Relaxed structures: Pb(111) on ZrO2(100) (polar orthorhombic hafnia structure)

The metal film is strained to fit the substrate, and the learned potential PET-MAD placed it. DFT then relaxed the substrate's upper half and the film's two nearest planes, with the rest of the film rigid.

The strained film alone (48 Pb atoms), relaxed in r2SCAN+rVV10:
48
Lattice="5.0613 5.0843 0 -15.184 10.1686 0 0 0 32.4857" pbc="T T F"
Pb -0.719 1.643 18.313
Pb 1.819 4.188 18.314
Pb -1.568 5.036 18.32
Pb -4.938 5.889 18.308
Pb -8.314 6.726 18.31
Pb 0.966 7.566 18.324
Pb -2.411 8.425 18.307
Pb -5.775 9.264 18.285
Pb -9.144 10.118 18.311
Pb -12.525 10.959 18.313
Pb -6.624 12.656 18.311
Pb -9.998 13.507 18.297
Pb -0.109 3.594 21.022
Pb -3.486 4.446 21.021
Pb -6.857 5.291 21.018
Pb 2.421 6.138 21.026
Pb -0.96 6.984 21.02
Pb -4.334 7.838 21.017
Pb -7.709 8.677 21.024
Pb -11.075 9.528 21.02
Pb -14.45 10.371 21.018
Pb -5.173 11.224 21.022
Pb -8.546 12.07 21.018
Pb -11.922 12.915 21.021
Pb 1.43 2.05 23.964
Pb -1.944 2.898 23.964
Pb -5.319 3.745 23.964
Pb 3.96 4.593 23.964
Pb 0.586 5.44 23.964
Pb -2.788 6.287 23.964
Pb -6.162 7.135 23.964
Pb -9.536 7.982 23.964
Pb -12.911 8.83 23.964
Pb -3.632 9.677 23.964
Pb -7.006 10.524 23.964
Pb -10.38 11.372 23.964
Pb -0.539 1.486 26.824
Pb 1.992 4.028 26.824
Pb -1.382 4.875 26.824
Pb -4.756 5.723 26.824
Pb -8.131 6.57 26.824
Pb 1.149 7.417 26.824
Pb -2.226 8.265 26.824
Pb -5.6 9.112 26.824
Pb -8.974 9.959 26.824
Pb -12.348 10.807 26.824
Pb -6.444 12.502 26.824
Pb -9.818 13.349 26.824

The substrate's slab alone (80 O and 40 Zr atoms), relaxed in r2SCAN+rVV10:
120
Lattice="5.0613 5.0843 0 -15.184 10.1686 0 0 0 32.4857" pbc="T T F"
O 0.03 1.287 5.5
O -5.031 6.371 5.5
O 0.03 6.371 5.5
O -10.093 11.456 5.5
O -5.031 11.456 5.5
O -2.561 4.002 5.714
O 2.501 4.002 5.714
O -12.684 9.087 5.714
O -7.622 9.087 5.714
O -2.561 9.087 5.714
Zr 1.214 2.564 6.45
Zr -8.908 7.648 6.45
Zr -3.847 7.648 6.45
Zr 1.214 7.648 6.45
Zr -8.908 12.732 6.45
Zr -6.284 5.182 6.616
Zr -1.223 5.182 6.616
Zr 3.838 5.182 6.616
Zr -11.346 10.267 6.616
Zr -6.284 10.267 6.616
O -2.308 1.661 7.29
O -7.37 6.746 7.29
O -2.308 6.746 7.29
O -12.431 11.83 7.29
O -7.37 11.83 7.29
O -4.948 3.856 7.591
O 0.113 3.856 7.591
O -10.01 8.941 7.591
O -4.948 8.941 7.591
O -10.01 14.025 7.591
O 0.116 1.322 8.09
O -4.946 6.407 8.09
O 0.116 6.407 8.09
O -10.007 11.491 8.09
O -4.946 11.491 8.09
O -2.267 4.3 8.458
O 2.794 4.3 8.458
O -12.39 9.384 8.458
O -7.329 9.384 8.458
O -2.267 9.384 8.458
Zr -1.218 2.582 9.055
Zr -11.341 7.666 9.055
Zr -6.279 7.666 9.055
Zr -1.218 7.666 9.055
Zr -11.341 12.751 9.055
Zr -3.898 5.119 9.337
Zr 1.164 5.119 9.337
Zr -14.02 10.203 9.337
Zr -8.959 10.203 9.337
Zr -3.898 10.203 9.337
O -7.946 6.916 9.902
O -2.885 6.916 9.902
O 2.177 6.916 9.902
O -13.007 12 9.902
O -7.946 12 9.902
O -5.255 3.813 10.425
O -0.193 3.814 10.425
O -10.316 8.898 10.425
O -5.254 8.898 10.425
O -10.316 13.982 10.425
O -0.193 1.271 10.615
O -5.255 6.356 10.615
O -0.193 6.356 10.615
O -10.316 11.44 10.615
O -5.255 11.44 10.615
O -2.869 4.337 11.105
O 2.193 4.337 11.105
O -12.991 9.421 11.105
O -7.93 9.421 11.105
O -2.869 9.421 11.105
Zr 1.165 2.571 11.699
Zr -8.958 7.655 11.699
Zr -3.896 7.655 11.699
Zr 1.165 7.655 11.699
Zr -8.958 12.74 11.699
Zr -6.282 5.112 11.976
Zr -1.221 5.113 11.976
Zr 3.84 5.113 11.976
Zr -11.344 10.197 11.976
Zr -6.282 10.197 11.976
O -2.277 1.733 12.58
O -7.338 6.818 12.58
O -2.277 6.818 12.58
O -12.4 11.902 12.58
O -7.338 11.902 12.58
O -4.945 3.861 12.944
O 0.116 3.862 12.944
O -10.007 8.946 12.944
O -4.945 8.946 12.944
O -10.007 14.03 12.944
O 0.109 1.308 13.447
O -4.953 6.393 13.447
O 0.109 6.393 13.447
O -10.014 11.477 13.447
O -4.953 11.477 13.447
O -2.315 4.185 13.733
O 2.746 4.185 13.733
O -12.438 9.27 13.733
O -7.377 9.27 13.733
O -2.315 9.27 13.733
Zr -1.225 2.631 14.419
Zr -11.348 7.715 14.419
Zr -6.286 7.715 14.419
Zr -1.225 7.715 14.419
Zr -11.348 12.799 14.419
Zr -3.847 5.098 14.58
Zr 1.214 5.098 14.58
Zr -13.97 10.182 14.58
Zr -8.909 10.182 14.58
Zr -3.847 10.182 14.58
O -7.62 6.532 15.32
O -2.559 6.532 15.32
O 2.502 6.532 15.32
O -12.682 11.616 15.32
O -7.62 11.616 15.32
O -5.034 3.823 15.531
O 0.027 3.823 15.531
O -10.095 8.908 15.531
O -5.034 8.908 15.531
O -10.095 13.992 15.531

The strained film alone (48 Pb atoms), relaxed in r2SCAN+rVV10:
48
Lattice="5.0613 5.0843 0 -15.184 10.1686 0 0 0 32.4857" pbc="T T F"
Pb -0.752 1.677 17.82
Pb 1.779 4.219 17.82
Pb -1.595 5.067 17.82
Pb -4.97 5.914 17.82
Pb -8.344 6.761 17.82
Pb 0.935 7.609 17.82
Pb -2.439 8.456 17.82
Pb -5.813 9.304 17.82
Pb -9.187 10.151 17.82
Pb -12.562 10.998 17.82
Pb -6.657 12.693 17.82
Pb -10.031 13.54 17.82
Pb -0.16 3.643 20.537
Pb -3.535 4.49 20.537
Pb -6.909 5.337 20.537
Pb 2.37 6.185 20.537
Pb -1.004 7.032 20.537
Pb -4.378 7.879 20.537
Pb -7.752 8.727 20.537
Pb -11.127 9.574 20.537
Pb -14.501 10.422 20.537
Pb -5.222 11.269 20.537
Pb -8.596 12.117 20.537
Pb -11.97 12.964 20.537
Pb 1.299 2.159 23.49
Pb -2.075 3.006 23.49
Pb -5.449 3.853 23.49
Pb 3.83 4.701 23.49
Pb 0.455 5.548 23.49
Pb -2.919 6.396 23.49
Pb -6.293 7.243 23.49
Pb -9.667 8.09 23.49
Pb -13.041 8.938 23.49
Pb -3.762 9.785 23.49
Pb -7.137 10.633 23.49
Pb -10.511 11.48 23.49
Pb -0.669 1.594 26.35
Pb 1.861 4.136 26.35
Pb -1.513 4.983 26.35
Pb -4.887 5.831 26.35
Pb -8.261 6.678 26.35
Pb 1.018 7.526 26.35
Pb -2.356 8.373 26.35
Pb -5.731 9.22 26.35
Pb -9.105 10.068 26.35
Pb -12.479 10.915 26.35
Pb -6.574 12.61 26.35
Pb -9.948 13.457 26.35
